Relaxed point defects in CaNi (R-3m)

Each is one defect in a periodic cell, named by the atoms that it adds and removes. Nearby atoms may have rearranged, and its site needn't be the most stable one. Unless it was free, the lattice is the bulk crystal's, which may come from another functional.

One interstitial H atom (Ca6HNi6, net moment 0.5 μB), relaxed in r2SCAN with the lattice free:
13
Lattice="-0.0331 6.7491 0.5252 -5.8208 3.4055 -0.5303 -4.8363 -5.0532 6.2256" pbc="T T T"
Ni -5.828 5.646 -0.353
Ni -3.895 2.258 -0.292
Ni -3.895 4.515 -0.164
Ni -5.849 7.893 -0.167
Ni -1.962 5.618 0.174
Ca -6.141 3.281 1.356
Ca -2.201 3.164 1.878
Ca -4.105 6.634 1.896
H -8.257 4.243 2.853
Ca -6.587 -1.554 4.34
Ca -8.491 1.915 4.358
Ca -4.552 1.798 4.88
Ni -6.798 2.822 6.528
